Relaxed structures: I-42d CuAlTe2(110) on Fm-3m Na2Te(110)

3 cells of CuAlTe2(110) on 4 of Na2Te(110), with [1-11] along [001]; the film is strained by −1.4% and −2.0% in the plane and +1.4% along its normal. The learned potential PET-MAD placed the film on the substrate, for up to three pairs of terminations. DFT then relaxed up to 6 Å on each side of the interface, with the rest of the substrate held and the rest of the film rigid, and the same atoms of each slab alone.

The interface (27 Al, 27 Cu, 64 Na and 86 Te atoms), relaxed in r2SCAN+rVV10:
204
Lattice="0 7.2235 0 -20.431 0 0 0 0 51.2" pbc="T T F"
Te -17.867 3.611 6.707
Te -12.759 3.611 6.707
Te -7.651 3.611 6.707
Te -2.543 3.611 6.707
Na -20.422 1.986 6.769
Na -15.314 1.986 6.769
Na -10.206 1.986 6.769
Na -5.098 1.986 6.769
Na -20.422 5.235 6.774
Na -15.314 5.235 6.774
Na -10.206 5.235 6.774
Na -5.099 5.235 6.774
Te -15.325 0.002 9.148
Te -10.217 0.002 9.148
Te -5.109 0.002 9.148
Te -0.001 0.002 9.148
Na -17.876 1.823 9.215
Na -12.768 1.823 9.215
Na -7.66 1.823 9.215
Na -2.553 1.823 9.215
Na -17.878 5.4 9.212
Na -12.771 5.4 9.212
Na -7.663 5.4 9.212
Na -2.555 5.4 9.212
Na -15.323 1.806 11.756
Na -10.216 1.806 11.756
Na -5.108 1.806 11.756
Na 0 1.806 11.756
Te -17.877 3.612 11.756
Te -12.769 3.612 11.756
Te -7.662 3.612 11.756
Te -2.554 3.612 11.756
Na -15.323 5.418 11.756
Na -10.216 5.418 11.756
Na -5.108 5.418 11.756
Na 0 5.418 11.756
Te -15.323 0 14.309
Te -10.216 0 14.309
Te -5.108 0 14.309
Te 0 0 14.309
Na -17.877 1.806 14.309
Na -12.769 1.806 14.309
Na -7.662 1.806 14.309
Na -2.554 1.806 14.309
Na -17.877 5.418 14.309
Na -12.769 5.418 14.309
Na -7.662 5.418 14.309
Na -2.554 5.418 14.309
Na -15.323 1.806 16.863
Na -10.216 1.806 16.863
Na -5.108 1.806 16.863
Na 0 1.806 16.863
Te -17.877 3.612 16.863
Te -12.769 3.612 16.863
Te -7.662 3.612 16.863
Te -2.554 3.612 16.863
Na -15.323 5.418 16.863
Na -10.216 5.418 16.863
Na -5.108 5.418 16.863
Na 0 5.418 16.863
Te -15.323 0 19.417
Te -10.216 0 19.417
Te -5.108 0 19.417
Te 0 0 19.417
Na -17.877 1.806 19.417
Na -12.769 1.806 19.417
Na -7.662 1.806 19.417
Na -2.554 1.806 19.417
Na -17.877 5.418 19.417
Na -12.769 5.418 19.417
Na -7.662 5.418 19.417
Na -2.554 5.418 19.417
Na -10.212 2.017 21.747
Na -0.065 2.084 21.698
Te -12.785 3.617 21.911
Te -2.623 3.642 21.862
Na -15.359 5.267 21.918
Na -5.192 5.362 21.909
Na -10.099 5.481 21.934
Na -5.109 1.726 21.981
Te -7.646 3.626 22.015
Na -20.393 5.508 22.043
Na -15.198 1.72 22.097
Te -17.872 3.562 22.128
Na -2.608 5.659 24.01
Na -12.564 5.822 23.957
Te -10.267 0.393 24.162
Te -0.567 0.594 24.181
Na -17.931 1.373 24.39
Te -5.144 6.973 24.49
Na -7.476 1.783 24.554
Te -15.29 6.749 24.629
Na -3.102 2.126 24.744
Na -7.801 5.521 24.809
Na -12.53 2.343 24.932
Na -17.794 4.944 25.12
Te -5.281 3.254 26.594
Cu -4.384 5.674 26.617
Cu -10.935 0.117 26.689
Te -15.349 2.932 26.662
Al -0.612 0.159 26.757
Te -11.893 4.962 26.787
Te -1.78 5.047 26.847
Al -14.44 5.445 26.795
Te -18.521 0.099 27.061
Te -8.4 0.445 27.237
Cu -17.676 2.395 27.459
Al -6.986 2.361 28.275
Cu -4.522 1.858 28.702
Te -11.915 1.467 28.784
Te -1.873 1.465 28.802
Al -14.537 1.691 28.906
Cu -11.334 3.913 29.025
Al -0.952 3.894 29.014
Te -5.045 6.54 28.989
Te -18.75 3.988 29.051
Te -8.74 4.044 29.134
Te -15.305 6.421 29.076
Cu -17.819 6.356 29.268
Al -7.618 6.356 29.279
Cu -0.996 0.46 31.033
Al -11.148 0.415 31.098
Cu -7.638 2.838 31.088
Te -5.08 2.833 31.099
Te -11.957 5.15 31.146
Al -4.211 5.311 31.149
Te -18.849 0.359 31.198
Al -17.881 2.772 31.2
Te -15.274 2.817 31.173
Cu -14.486 5.235 31.177
Te -1.625 5.198 31.193
Te -8.527 0.459 31.321
Cu -14.497 1.612 33.316
Al -4.279 1.599 33.323
Te -1.674 1.6 33.286
Al -11.089 4.007 33.323
Te -8.484 4.008 33.286
Cu -0.876 4.02 33.316
Al -17.899 6.415 33.323
Te -15.294 6.416 33.286
Cu -7.687 6.428 33.316
Te -11.953 1.546 33.357
Te -18.764 3.954 33.357
Te -5.143 6.362 33.357
Te -8.546 0.342 35.442
Te -15.357 2.75 35.442
Te -1.736 5.158 35.442
Te -18.699 0.397 35.512
Cu -11.091 0.408 35.479
Al -0.873 0.396 35.476
Cu -17.902 2.816 35.479
Al -7.684 2.804 35.476
Te -5.078 2.805 35.512
Al -14.494 5.212 35.476
Te -11.889 5.213 35.512
Cu -4.281 5.224 35.479
Al -14.494 1.599 37.636
Te -11.889 1.6 37.599
Cu -4.281 1.612 37.629
Te -18.7 4.008 37.599
Cu -11.092 4.02 37.629
Al -0.874 4.007 37.636
Cu -17.902 6.428 37.629
Al -7.684 6.415 37.636
Te -5.079 6.416 37.599
Te -1.738 1.546 37.669
Te -8.548 3.954 37.669
Te -15.358 6.362 37.669
Te -18.742 0.322 39.755
Al -11.123 0.384 39.773
Te -8.51 0.405 39.837
Cu -0.864 0.421 39.81
Te -5.121 2.73 39.755
Al -17.933 2.792 39.773
Te -15.32 2.813 39.837
Cu -7.674 2.829 39.81
Te -11.932 5.138 39.755
Cu -14.484 5.237 39.81
Al -4.313 5.2 39.773
Te -1.7 5.221 39.837
Te -12.002 1.567 41.919
Al -4.191 1.575 41.943
Te -1.597 1.713 41.898
Te -18.812 3.975 41.919
Al -11.001 3.983 41.943
Te -8.408 4.121 41.898
Al -17.811 6.391 41.943
Te -5.191 6.383 41.919
Te -15.218 6.529 41.898
Cu -14.587 1.961 42.186
Cu -0.966 4.369 42.186
Cu -7.777 6.777 42.186
Al -7.49 2.165 43.344
Al -14.3 4.573 43.344
Al -0.679 6.98 43.344
Cu -17.583 2.387 43.418
Cu -3.962 4.795 43.418
Cu -10.772 7.203 43.418
Te -18.686 0.205 44.148
Te -5.065 2.612 44.148
Te -11.876 5.02 44.148
Te -8.553 0.229 44.526
Te -15.363 2.637 44.526
Te -1.743 5.045 44.526

The strained slab of I-42d CuAlTe2(110) alone (27 Al, 27 Cu and 54 Te atoms), relaxed in r2SCAN+rVV10:
108
Lattice="0 7.2235 0 -20.431 0 0 0 0 32" pbc="T T F"
Te -18.559 0.361 6.948
Te -4.938 2.768 6.947
Te -11.748 5.176 6.948
Te -8.371 0.285 7.32
Te -15.181 2.693 7.32
Te -1.56 5.101 7.32
Cu -17.601 2.384 8.029
Cu -3.981 4.792 8.028
Cu -10.791 7.199 8.029
Al -0.305 0.004 8.137
Al -7.115 2.412 8.136
Al -13.925 4.819 8.137
Cu -4.551 1.793 9.279
Cu -11.359 4.2 9.28
Cu -18.171 6.608 9.279
Al -14.496 1.515 9.53
Te -11.879 1.64 9.545
Al -0.876 3.922 9.529
Te -18.69 4.048 9.545
Al -7.686 6.331 9.53
Te -5.069 6.456 9.545
Te -1.86 1.513 9.576
Te -8.67 3.921 9.577
Te -15.481 6.329 9.577
Te -18.76 0.358 11.63
Te -5.139 2.766 11.63
Te -11.949 5.174 11.63
Al -11.057 0.411 11.699
Te -8.453 0.363 11.723
Cu -0.894 0.397 11.671
Al -17.867 2.819 11.699
Te -15.263 2.771 11.723
Cu -7.704 2.804 11.671
Cu -14.514 5.212 11.671
Al -4.246 5.227 11.699
Te -1.642 5.178 11.723
Cu -14.493 1.601 13.841
Al -4.275 1.588 13.848
Te -1.67 1.589 13.81
Al -11.085 3.996 13.848
Te -8.48 3.997 13.81
Cu -0.872 4.008 13.841
Al -17.895 6.404 13.848
Te -15.29 6.405 13.81
Cu -7.682 6.416 13.841
Te -11.949 1.535 13.881
Te -18.759 3.942 13.881
Te -5.139 6.35 13.881
Te -8.542 0.331 15.967
Te -18.695 0.386 16.036
Cu -11.087 0.397 16.003
Al -0.869 0.385 16
Te -15.352 2.739 15.967
Cu -17.898 2.805 16.003
Al -7.68 2.793 16
Te -5.074 2.794 16.036
Te -1.732 5.147 15.967
Al -14.49 5.201 16
Te -11.884 5.202 16.036
Cu -4.277 5.213 16.003
Te -11.885 1.589 18.123
Te -18.695 3.997 18.123
Te -5.075 6.405 18.123
Te -1.733 1.535 18.194
Al -14.49 1.588 18.16
Cu -4.277 1.601 18.153
Te -8.544 3.942 18.194
Cu -11.088 4.008 18.153
Al -0.869 3.996 18.16
Cu -17.898 6.416 18.153
Te -15.354 6.35 18.194
Al -7.68 6.404 18.16
Te -18.738 0.311 20.28
Al -11.119 0.373 20.298
Cu -0.86 0.41 20.334
Te -5.117 2.719 20.28
Al -17.929 2.781 20.298
Cu -7.67 2.818 20.334
Te -11.927 5.127 20.28
Cu -14.48 5.226 20.334
Al -4.308 5.189 20.298
Te -8.506 0.394 20.361
Te -15.316 2.802 20.361
Te -1.696 5.21 20.361
Te -11.998 1.556 22.443
Te -1.593 1.702 22.422
Te -18.808 3.964 22.443
Te -8.403 4.11 22.422
Te -5.187 6.372 22.443
Te -15.214 6.518 22.422
Al -4.186 1.564 22.467
Al -10.997 3.972 22.467
Al -17.807 6.38 22.467
Cu -14.583 1.95 22.711
Cu -0.962 4.358 22.711
Cu -7.772 6.766 22.711
Al -7.486 2.154 23.869
Cu -17.578 2.376 23.942
Al -14.296 4.561 23.869
Cu -3.958 4.784 23.942
Al -0.675 6.969 23.869
Cu -10.768 7.192 23.942
Te -18.682 0.193 24.672
Te -5.061 2.601 24.672
Te -11.871 5.009 24.672
Te -8.549 0.218 25.05
Te -15.359 2.626 25.05
Te -1.738 5.034 25.05
